Relaxed structures from a DFT study of Ti on Si's site in SiC (P63mc)

They can include metastable forms and reference structures, such as a clean host or a free molecule. Learned potentials proposed many of the starting structures, and made any amorphous part.

A periodic cell (C200Si199Ti), relaxed in HSE06:
400
Lattice="15.3638 0 0 -7.6819 13.3055 0 0 0 20.1123" pbc="T T T"
Si 3.072 0 0.006
Si 10.754 2.662 -0.002
Si -3.073 5.322 -0.002
Si 3.072 5.323 -0.001
Si 9.218 5.322 -0.002
Si 1.536 7.984 -0.001
Si 4.609 7.984 -0.001
Si 0 10.645 -0.001
Si 3.072 10.645 -0.001
Si 6.145 10.645 -0.001
C 3.072 0 1.911
C 6.153 0.003 1.876
C 9.22 0.001 1.883
C 12.289 0.001 1.883
C 15.355 0.003 1.876
C -1.538 2.662 1.884
C 1.529 2.667 1.876
C 4.615 2.667 1.876
C 7.683 2.662 1.884
C 10.754 2.662 1.884
C -3.074 5.322 1.884
C -0.002 5.324 1.883
C 3.072 5.323 1.886
C 6.147 5.324 1.883
C 9.218 5.322 1.884
C -4.61 7.982 1.884
C -1.537 7.981 1.883
C 1.536 7.984 1.885
C 4.609 7.984 1.885
C 7.682 7.981 1.883
C -3.072 10.636 1.876
C 0 10.645 1.886
C 3.072 10.645 1.885
C 6.145 10.645 1.886
C 9.217 10.636 1.876
Si -0.002 1.776 2.511
Si 3.072 1.802 2.5
Si 6.147 1.776 2.511
Si 9.219 1.775 2.513
Si 12.29 1.775 2.513
Si -1.538 4.436 2.513
Si 1.533 4.44 2.514
Si 4.612 4.44 2.514
Si 7.682 4.436 2.513
Si 10.754 4.436 2.514
Si -3.073 7.096 2.513
Si -0.001 7.096 2.513
Si 3.072 7.097 2.514
Si 6.146 7.096 2.513
Si 9.218 7.096 2.513
Si -4.61 9.756 2.511
Si -1.535 9.753 2.514
Si 1.537 9.757 2.514
Si 4.608 9.757 2.514
Si 7.68 9.753 2.514
Si -6.17 12.405 2.5
Si -3.049 12.405 2.5
Si 0.005 12.419 2.514
Si 3.072 12.419 2.513
Si 6.14 12.419 2.514
C -0.003 1.776 4.404
C 6.148 1.776 4.404
C 9.22 1.775 4.406
C 12.289 1.775 4.406
C 3.072 1.899 4.366
C -1.539 4.437 4.406
C 7.683 4.437 4.406
C 10.754 4.436 4.406
C 1.525 4.455 4.406
C 4.62 4.455 4.406
C -3.073 7.094 4.406
C 0 7.097 4.405
C 3.072 7.099 4.406
C 6.144 7.097 4.405
C 9.218 7.094 4.406
C -1.526 9.738 4.406
C 7.671 9.738 4.406
C -4.61 9.754 4.404
C 1.538 9.757 4.406
C 4.607 9.757 4.406
C -6.254 12.356 4.366
C -2.965 12.356 4.366
C 0.022 12.419 4.406
C 3.072 12.418 4.405
C 6.123 12.419 4.406
Ti 3.072 0 4.967
Si 6.172 -0.001 5.028
Si 9.227 0.002 5.029
Si 12.282 0.002 5.029
Si 15.336 -0.001 5.028
Si 1.523 2.686 5.028
Si 4.621 2.686 5.028
Si 7.685 2.664 5.027
Si 10.754 2.663 5.028
Si 13.824 2.664 5.027
Si -0.006 5.33 5.029
Si 3.072 5.327 5.027
Si 6.151 5.33 5.029
Si 9.219 5.322 5.028
Si 12.289 5.322 5.028
Si -1.533 7.975 5.029
Si 1.536 7.984 5.027
Si 4.609 7.984 5.027
Si 7.678 7.975 5.029
Si 10.754 7.98 5.027
Si -3.059 10.622 5.028
Si 0.003 10.643 5.027
Si 3.072 10.645 5.027
Si 6.141 10.643 5.027
Si 9.203 10.622 5.028
C 6.15 0.001 6.915
C 9.22 0.001 6.915
C 12.288 0.001 6.915
C 15.359 0.001 6.915
C -1.538 2.662 6.914
C 1.533 2.665 6.915
C 4.611 2.665 6.915
C 7.682 2.662 6.914
C 10.754 2.662 6.914
C -3.073 5.322 6.914
C -0.002 5.324 6.915
C 3.072 5.323 6.913
C 6.147 5.324 6.915
C 9.218 5.322 6.914
C -4.61 7.983 6.914
C -1.536 7.981 6.915
C 1.536 7.984 6.914
C 4.609 7.984 6.914
C 7.681 7.981 6.915
C -3.071 10.641 6.915
C 0 10.644 6.913
C 3.072 10.645 6.914
C 6.145 10.644 6.913
C 9.216 10.641 6.915
C 3.072 0 6.986
Si 7.685 0.888 7.545
Si 10.754 0.888 7.545
Si 13.824 0.888 7.545
Si 3.072 3.549 7.543
Si 9.219 3.549 7.543
Si 12.29 3.549 7.543
Si -0.002 3.551 7.545
Si 6.147 3.551 7.545
Si -1.538 6.209 7.545
Si 1.536 6.21 7.543
Si 4.609 6.21 7.543
Si 7.682 6.209 7.545
Si 10.754 6.209 7.543
Si -3.072 8.868 7.545
Si 0 8.87 7.543
Si 3.072 8.871 7.542
Si 6.145 8.87 7.543
Si 9.217 8.868 7.545
Si -1.536 11.531 7.543
Si 1.536 11.532 7.543
Si 4.608 11.532 7.543
Si 7.681 11.531 7.543
Si 1.53 0.891 7.55
Si 4.615 0.891 7.55
Si -4.609 11.525 7.55
C 1.529 0.891 9.443
C 4.616 0.891 9.443
C 7.683 0.888 9.436
C 10.754 0.888 9.436
C 13.825 0.888 9.436
C -0.002 3.55 9.436
C 3.072 3.548 9.435
C 6.146 3.55 9.436
C 9.218 3.549 9.435
C 12.29 3.549 9.435
C -1.537 6.209 9.436
C 1.536 6.21 9.435
C 4.609 6.21 9.435
C 7.682 6.209 9.436
C 10.754 6.209 9.435
C -3.073 8.869 9.436
C 0 8.871 9.435
C 3.072 8.871 9.434
C 6.145 8.871 9.435
C 9.218 8.869 9.436
C -4.609 11.524 9.443
C -1.537 11.532 9.435
C 1.536 11.532 9.435
C 4.609 11.532 9.435
C 7.682 11.532 9.435
Si 3.072 0 10.051
Si 6.148 0.001 10.059
Si 9.219 0 10.057
Si 12.29 0 10.057
Si 15.361 0.001 10.059
Si -1.537 2.662 10.057
Si 1.534 2.663 10.059
Si 4.61 2.663 10.059
Si 7.682 2.662 10.057
Si 10.754 2.662 10.057
Si -3.073 5.322 10.057
Si -0.001 5.323 10.057
Si 3.072 5.322 10.056
Si 6.145 5.323 10.057
Si 9.218 5.322 10.057
Si -4.61 7.983 10.057
Si -1.536 7.983 10.057
Si 1.536 7.984 10.056
Si 4.609 7.984 10.056
Si 7.681 7.983 10.057
Si -3.072 10.642 10.059
Si 0 10.645 10.056
Si 3.072 10.645 10.056
Si 6.145 10.645 10.056
Si 9.217 10.642 10.059
C 3.072 0 11.94
C 6.146 0 11.944
C 9.218 0 11.943
C 12.291 0 11.943
C 15.362 0 11.944
C -1.537 2.662 11.943
C 1.536 2.663 11.944
C 4.609 2.663 11.944
C 7.682 2.662 11.943
C 10.754 2.662 11.942
C -3.073 5.323 11.942
C 0 5.323 11.943
C 3.072 5.323 11.942
C 6.145 5.323 11.943
C 9.218 5.323 11.942
C -4.609 7.984 11.943
C -1.536 7.984 11.943
C 1.536 7.984 11.942
C 4.609 7.984 11.942
C 7.681 7.984 11.943
C -3.072 10.644 11.944
C 0 10.645 11.942
C 3.072 10.645 11.942
C 6.145 10.645 11.942
C 9.217 10.644 11.944
Si 0 1.774 12.571
Si 3.072 1.774 12.571
Si 6.145 1.774 12.571
Si 9.218 1.774 12.571
Si 12.291 1.774 12.571
Si -1.537 4.436 12.571
Si 1.536 4.436 12.572
Si 4.609 4.436 12.572
Si 7.681 4.436 12.571
Si 10.754 4.436 12.571
Si -3.073 7.097 12.571
Si 0 7.097 12.571
Si 3.072 7.097 12.57
Si 6.145 7.097 12.571
Si 9.218 7.097 12.571
Si -4.609 9.758 12.571
Si -1.536 9.758 12.572
Si 1.536 9.758 12.57
Si 4.609 9.758 12.57
Si 7.681 9.758 12.572
Si -6.146 12.419 12.571
Si -3.073 12.419 12.571
Si 0 12.418 12.572
Si 3.072 12.418 12.571
Si 6.145 12.418 12.572
C 0 1.774 14.463
C 3.072 1.774 14.463
C 6.145 1.774 14.463
C 9.218 1.774 14.462
C 12.291 1.774 14.462
C -1.537 4.436 14.462
C 1.536 4.436 14.463
C 4.609 4.436 14.463
C 7.681 4.436 14.462
C 10.754 4.436 14.462
C -3.073 7.097 14.462
C 0 7.097 14.462
C 3.072 7.097 14.462
C 6.145 7.097 14.462
C 9.218 7.097 14.462
C -4.609 9.758 14.463
C -1.536 9.758 14.463
C 1.536 9.758 14.462
C 4.609 9.758 14.462
C 7.681 9.758 14.463
C -6.146 12.419 14.463
C -3.073 12.419 14.463
C 0 12.419 14.463
C 3.072 12.418 14.462
C 6.145 12.419 14.463
Si 0 0 15.083
Si 3.072 0 15.083
Si 6.145 0 15.083
Si 9.218 0 15.083
Si 12.29 0 15.083
Si -1.537 2.662 15.082
Si 1.536 2.661 15.083
Si 4.609 2.661 15.083
Si 7.682 2.662 15.082
Si 10.754 2.661 15.083
Si -3.073 5.323 15.083
Si 0 5.323 15.083
Si 3.072 5.323 15.084
Si 6.145 5.323 15.083
Si 9.218 5.323 15.083
Si -4.609 7.983 15.082
Si -1.536 7.984 15.083
Si 1.536 7.984 15.083
Si 4.609 7.984 15.083
Si 7.681 7.984 15.083
Si -6.146 10.645 15.083
Si -3.073 10.645 15.083
Si 0 10.645 15.084
Si 3.072 10.645 15.083
Si 6.145 10.645 15.084
C 0 0.001 16.97
C 3.072 0 16.97
C 6.145 0.001 16.97
C 9.218 0 16.969
C 12.29 0 16.969
C -1.537 2.662 16.968
C 1.536 2.661 16.97
C 4.609 2.661 16.97
C 7.682 2.662 16.968
C 10.754 2.662 16.969
C -3.073 5.323 16.969
C 0 5.323 16.969
C 3.072 5.323 16.969
C 6.145 5.323 16.969
C 9.218 5.323 16.969
C -4.61 7.983 16.968
C -1.536 7.983 16.969
C 1.536 7.984 16.97
C 4.609 7.984 16.97
C 7.681 7.983 16.969
C -6.146 10.645 16.97
C -3.073 10.645 16.97
C 0 10.645 16.969
C 3.072 10.645 16.97
C 6.145 10.645 16.969
Si 1.537 0.887 17.599
Si 4.608 0.887 17.599
Si 7.683 0.888 17.596
Si 10.754 0.888 17.597
Si 13.826 0.888 17.596
Si -0.001 3.549 17.596
Si 3.072 3.549 17.597
Si 6.146 3.549 17.596
Si 9.218 3.549 17.597
Si 12.29 3.549 17.597
Si -1.537 6.209 17.597
Si 1.536 6.21 17.598
Si 4.609 6.21 17.598
Si 7.682 6.209 17.597
Si 10.754 6.209 17.597
Si -3.073 8.87 17.596
Si 0 8.871 17.598
Si 3.072 8.871 17.598
Si 6.145 8.871 17.598
Si 9.218 8.87 17.596
Si -4.61 11.533 17.599
Si -1.536 11.531 17.597
Si 1.536 11.532 17.598
Si 4.609 11.532 17.598
Si 7.681 11.531 17.597
C 1.537 0.887 19.493
C 4.608 0.887 19.493
C 7.684 0.889 19.487
C 10.754 0.888 19.488
C 13.825 0.889 19.487
C -0.003 3.55 19.487
C 3.072 3.549 19.488
C 6.147 3.55 19.487
C 9.219 3.549 19.489
C 12.29 3.549 19.489
C -1.537 6.209 19.488
C 1.536 6.21 19.49
C 4.609 6.21 19.49
C 7.682 6.209 19.488
C 10.754 6.209 19.489
C -3.073 8.868 19.487
C 0 8.871 19.49
C 3.072 8.871 19.49
C 6.145 8.871 19.49
C 9.218 8.868 19.487
C -4.61 11.533 19.493
C -1.536 11.531 19.488
C 1.536 11.532 19.49
C 4.609 11.532 19.49
C 7.681 11.531 19.488
Si 6.149 0.001 20.106
Si 9.219 0.001 20.11
Si 12.29 0.001 20.11
Si 15.36 0.002 20.106
Si -1.538 2.662 20.11
Si 1.533 2.664 20.106
Si 4.612 2.664 20.106
Si 7.683 2.662 20.109
Si -0.001 5.323 20.11
Si 6.146 5.323 20.11
Si -4.609 7.982 20.11
Si -1.537 7.983 20.11
Si 7.682 7.983 20.11
Si -3.072 10.641 20.106
Si 9.217 10.641 20.106

A periodic cell (C200Si199Ti, charge -1, net moment 1 μB), relaxed in HSE06:
400
Lattice="15.3638 0 0 -7.6819 13.3055 0 0 0 20.1123" pbc="T T T"
Si 0 0.001 0
Si 3.072 0 -0.001
Si 6.144 0 -0.001
Si 12.29 0.001 -0.001
Si -1.537 2.662 0
Si 1.536 2.661 0
Si 4.608 2.661 -0.001
Si 7.682 2.662 -0.001
Si 10.754 2.662 -0.001
Si -3.073 5.323 -0.001
Si -0.001 5.323 -0.001
Si 6.146 5.322 -0.002
Si 9.218 5.322 -0.001
Si -4.609 7.983 -0.001
Si 7.682 7.983 -0.002
Si -6.145 10.645 -0.001
Si -3.073 10.646 -0.001
C 0 0 1.886
C 3.073 0 1.885
C 6.145 0 1.885
C 9.219 0 1.883
C 12.291 0 1.884
C -1.537 2.662 1.885
C 1.537 2.661 1.886
C 4.609 2.661 1.885
C 7.683 2.661 1.884
C 10.755 2.661 1.885
C -3.073 5.322 1.885
C 0 5.323 1.884
C 3.073 5.323 1.882
C 6.146 5.323 1.883
C 9.219 5.322 1.885
C -4.609 7.983 1.884
C -1.536 7.983 1.883
C 1.537 7.983 1.883
C 4.609 7.983 1.883
C 7.682 7.983 1.883
C -6.146 10.645 1.885
C -3.072 10.645 1.885
C 0.001 10.644 1.881
C 3.073 10.644 1.883
C 6.145 10.644 1.882
Si 0 1.775 2.515
Si 3.073 1.772 2.518
Si 6.146 1.774 2.514
Si 9.218 1.774 2.514
Si 12.291 1.774 2.515
Si -1.536 4.435 2.515
Si 1.537 4.436 2.512
Si 4.609 4.437 2.512
Si 7.682 4.435 2.515
Si 10.755 4.435 2.515
Si -3.073 7.097 2.514
Si 0.001 7.096 2.513
Si 3.073 7.096 2.513
Si 6.146 7.096 2.513
Si 9.219 7.097 2.515
Si -4.609 9.757 2.514
Si -1.534 9.757 2.511
Si 1.537 9.757 2.513
Si 4.609 9.757 2.513
Si 7.681 9.757 2.512
Si -6.143 12.42 2.518
Si -3.075 12.42 2.518
Si 0.002 12.417 2.511
Si 3.073 12.418 2.513
Si 6.145 12.418 2.512
C -0.001 1.775 4.404
C 3.073 1.772 4.41
C 6.147 1.774 4.402
C 9.219 1.774 4.405
C 12.291 1.774 4.406
C -1.536 4.435 4.406
C 1.537 4.438 4.4
C 4.609 4.439 4.399
C 7.682 4.435 4.405
C 10.755 4.435 4.406
C -3.072 7.096 4.405
C 0.002 7.096 4.403
C 3.074 7.097 4.404
C 6.146 7.096 4.403
C 9.219 7.096 4.405
C -4.608 9.756 4.402
C -1.531 9.755 4.398
C 1.539 9.756 4.403
C 4.609 9.757 4.404
C 7.679 9.756 4.399
C -6.143 12.42 4.41
C -3.074 12.419 4.41
C 0.005 12.415 4.398
C 3.074 12.417 4.403
C 6.143 12.417 4.4
Si -1.535 2.661 5.03
Si 1.536 2.665 5.025
Si 4.61 2.666 5.023
Si 7.681 2.66 5.029
Si 10.755 2.66 5.029
Si -3.072 5.323 5.029
Si 0.001 5.323 5.027
Si 3.073 5.323 5.027
Si 6.145 5.323 5.027
Si 9.218 5.322 5.029
Si -4.608 7.985 5.029
Si -1.534 7.983 5.026
Si 1.538 7.983 5.027
Si 4.61 7.983 5.027
Si 7.681 7.984 5.027
Si -3.067 10.641 5.022
Si 0.002 10.643 5.026
Si 3.074 10.644 5.027
Si 6.146 10.644 5.027
Si 9.215 10.642 5.023
Si -1.53 13.302 5.022
Si 1.538 13.303 5.026
Si 4.609 13.304 5.027
Si 7.679 13.304 5.025
Si 3.073 0 5.054
C -1.536 2.661 6.916
C 1.534 2.672 6.9
C 4.611 2.673 6.896
C 7.682 2.66 6.914
C 10.755 2.661 6.914
C -3.072 5.323 6.914
C 0 5.325 6.91
C 3.073 5.323 6.912
C 6.146 5.325 6.91
C 9.219 5.322 6.913
C -4.608 7.984 6.914
C -1.532 7.981 6.909
C 1.539 7.983 6.912
C 4.61 7.983 6.912
C 7.68 7.982 6.91
C -3.059 10.634 6.894
C 0.004 10.642 6.91
C 3.075 10.643 6.912
C 6.145 10.644 6.912
C 9.209 10.637 6.896
C -1.52 13.299 6.894
C 1.541 13.303 6.909
C 4.607 13.304 6.91
C 7.671 13.302 6.9
C -4.606 13.304 6.957
Si 1.505 0.905 7.546
Si 4.648 0.905 7.54
Si 7.688 0.883 7.545
Si 10.755 0.885 7.543
Si 13.823 0.885 7.547
Si 3.073 3.545 7.541
Si 9.218 3.548 7.544
Si 12.291 3.548 7.544
Si 0 3.553 7.547
Si 6.145 3.551 7.545
Si -1.534 6.21 7.543
Si 1.537 6.209 7.542
Si 4.61 6.209 7.542
Si 7.681 6.21 7.543
Si 10.755 6.21 7.544
Si -3.066 8.868 7.545
Si 0.002 8.869 7.542
Si 3.074 8.87 7.542
Si 6.146 8.87 7.542
Si 9.215 8.869 7.545
Si -4.605 11.489 7.54
Si -1.535 11.531 7.539
Si 1.538 11.53 7.542
Si 4.61 11.531 7.542
Si 7.686 11.533 7.541
C 7.72 0.884 9.434
C 10.754 0.887 9.434
C 13.787 0.887 9.436
C 1.357 0.991 9.381
C 4.775 0.967 9.369
C 3.073 3.546 9.432
C -0.02 3.584 9.436
C 6.159 3.575 9.435
C 9.22 3.55 9.434
C 12.286 3.551 9.435
C -1.537 6.21 9.434
C 1.538 6.211 9.434
C 4.609 6.211 9.434
C 7.682 6.209 9.433
C 10.754 6.207 9.434
C -3.051 8.839 9.434
C 9.202 8.846 9.435
C 0.005 8.868 9.434
C 3.074 8.87 9.434
C 6.144 8.869 9.434
C -4.595 11.348 9.369
C -1.531 11.528 9.431
C 1.542 11.529 9.434
C 4.608 11.53 9.434
C 7.685 11.533 9.432
Ti 3.042 0.017 9.928
Si 6.173 0.011 10.05
Si 4.631 2.663 10.049
Si -3.068 10.615 10.05
Si 9.228 10.625 10.049
Si 12.277 -0.001 10.058
Si 15.329 0.012 10.054
Si 1.509 2.686 10.054
Si 7.683 2.66 10.051
Si 10.753 2.661 10.054
Si 13.823 2.664 10.053
Si -3.073 5.324 10.054
Si -0.006 5.335 10.058
Si 3.074 5.318 10.054
Si 6.15 5.33 10.056
Si 9.218 5.323 10.054
Si -4.608 7.983 10.051
Si -1.529 7.974 10.056
Si 1.539 7.983 10.055
Si 4.609 7.983 10.055
Si 7.678 7.976 10.056
Si 0.001 10.644 10.053
Si 3.074 10.643 10.055
Si 6.15 10.646 10.054
Si 1.548 13.304 10.056
C 6.147 -0.001 11.942
C 15.355 -0.001 11.946
C -1.538 2.662 11.942
C 1.533 2.669 11.946
C 4.61 2.663 11.941
C 7.681 2.661 11.941
C 10.754 2.661 11.942
C -3.073 5.323 11.942
C -0.001 5.328 11.945
C 3.073 5.323 11.942
C 6.145 5.325 11.944
C 9.218 5.323 11.941
C -4.609 7.984 11.941
C -1.534 7.983 11.944
C 1.537 7.984 11.943
C 4.609 7.984 11.942
C 7.679 7.982 11.944
C -3.071 10.644 11.942
C 0.001 10.644 11.942
C 3.073 10.644 11.943
C 6.145 10.645 11.942
C 9.217 10.643 11.941
C 1.538 13.303 11.944
C 4.604 13.304 11.945
C 3.06 0.007 12.041
Si 0.002 1.773 12.569
Si 3.072 1.765 12.576
Si 6.141 1.771 12.566
Si 9.216 1.773 12.568
Si 12.291 1.774 12.569
Si -1.536 4.436 12.569
Si 1.535 4.435 12.572
Si 4.609 4.432 12.568
Si 7.68 4.434 12.568
Si 10.754 4.436 12.568
Si -3.073 7.099 12.568
Si 0 7.098 12.573
Si 3.073 7.095 12.569
Si 6.145 7.097 12.571
Si 9.218 7.098 12.568
Si -4.609 9.763 12.566
Si -1.54 9.761 12.569
Si 1.535 9.758 12.569
Si 4.61 9.758 12.569
Si 7.685 9.759 12.568
Si -6.138 12.423 12.576
Si -3.091 12.429 12.566
Si -0.004 12.42 12.569
Si 3.071 12.418 12.573
Si 6.145 12.42 12.572
C -0.001 1.775 14.466
C 3.07 1.791 14.479
C 6.143 1.775 14.463
C 9.217 1.774 14.462
C 12.29 1.775 14.463
C -1.537 4.436 14.463
C 1.534 4.44 14.466
C 4.609 4.438 14.463
C 7.681 4.436 14.462
C 10.754 4.436 14.462
C -3.074 7.097 14.462
C -0.001 7.098 14.465
C 3.072 7.097 14.463
C 6.145 7.097 14.464
C 9.218 7.097 14.462
C -4.611 9.76 14.463
C -1.536 9.757 14.464
C 1.536 9.758 14.463
C 4.608 9.757 14.463
C 7.679 9.756 14.463
C -6.162 12.413 14.479
C -3.066 12.415 14.471
C 0 12.419 14.464
C 3.071 12.418 14.465
C 6.14 12.418 14.466
Si 3.069 0.002 15.07
Si 6.143 -0.001 15.083
Si 9.216 0 15.082
Si 12.289 0 15.083
Si -1.536 2.661 15.082
Si 1.536 2.665 15.087
Si 4.606 2.664 15.086
Si 7.679 2.66 15.081
Si 10.753 2.661 15.081
Si -3.074 5.323 15.081
Si -0.001 5.324 15.083
Si 3.072 5.323 15.082
Si 6.144 5.323 15.082
Si 9.217 5.323 15.081
Si -4.61 7.987 15.081
Si -1.537 7.985 15.082
Si 1.536 7.984 15.083
Si 4.608 7.984 15.082
Si 7.681 7.984 15.082
Si -3.073 10.648 15.083
Si -0.001 10.645 15.082
Si 3.072 10.644 15.083
Si 6.145 10.645 15.082
Si 9.215 10.646 15.086
Si 7.679 13.304 15.087
C 3.071 0.001 16.968
C 6.146 0.002 16.972
C 9.217 0.001 16.97
C 12.29 0.001 16.971
C 15.36 0.002 16.975
C -1.538 2.662 16.971
C 1.533 2.664 16.975
C 4.61 2.663 16.974
C 7.682 2.662 16.97
C 10.754 2.662 16.969
C -3.074 5.323 16.969
C -0.002 5.323 16.971
C 3.072 5.323 16.971
C 6.146 5.323 16.97
C 9.218 5.323 16.969
C -4.61 7.984 16.97
C -1.538 7.984 16.97
C 1.536 7.984 16.97
C 4.609 7.984 16.97
C 7.682 7.983 16.97
C -3.074 10.644 16.972
C -0.001 10.645 16.97
C 3.072 10.645 16.97
C 6.145 10.645 16.971
C 9.217 10.642 16.974
Si 1.536 0.887 17.597
Si 4.607 0.887 17.596
Si 7.68 0.888 17.598
Si 10.754 0.888 17.597
Si 13.826 0.888 17.6
Si -0.002 3.549 17.6
Si 3.072 3.548 17.599
Si 6.145 3.548 17.599
Si 9.217 3.549 17.597
Si 12.29 3.549 17.597
Si -1.538 6.21 17.597
Si 1.536 6.209 17.597
Si 4.609 6.209 17.597
Si 7.682 6.21 17.597
Si 10.754 6.21 17.597
Si -3.074 8.871 17.598
Si -0.001 8.871 17.597
Si 3.072 8.871 17.597
Si 6.146 8.871 17.597
Si 9.218 8.871 17.599
Si -4.61 11.534 17.596
Si -1.538 11.533 17.597
Si 1.536 11.532 17.597
Si 4.609 11.532 17.597
Si 7.682 11.533 17.599
C 1.536 0.887 19.491
C 4.608 0.887 19.49
C 7.682 0.888 19.491
C 10.754 0.888 19.49
C 13.826 0.888 19.492
C -0.001 3.549 19.492
C 3.072 3.549 19.491
C 6.146 3.549 19.492
C 9.218 3.549 19.49
C 12.29 3.549 19.49
C -1.537 6.209 19.49
C 1.536 6.21 19.489
C 4.609 6.21 19.489
C 7.682 6.209 19.489
C 10.754 6.209 19.49
C -3.073 8.87 19.491
C 0 8.87 19.489
C 3.073 8.871 19.489
C 6.145 8.87 19.489
C 9.218 8.87 19.492
C -4.61 11.532 19.49
C -1.537 11.532 19.49
C 1.537 11.532 19.489
C 4.609 11.532 19.489
C 7.681 11.532 19.491
Si 9.218 0.001 20.11
Si 3.072 5.323 20.11
Si -1.537 7.983 20.11
Si 1.536 7.983 20.11
Si 4.609 7.983 20.11
Si 0 10.645 20.109
Si 3.073 10.645 20.11
Si 6.145 10.645 20.11
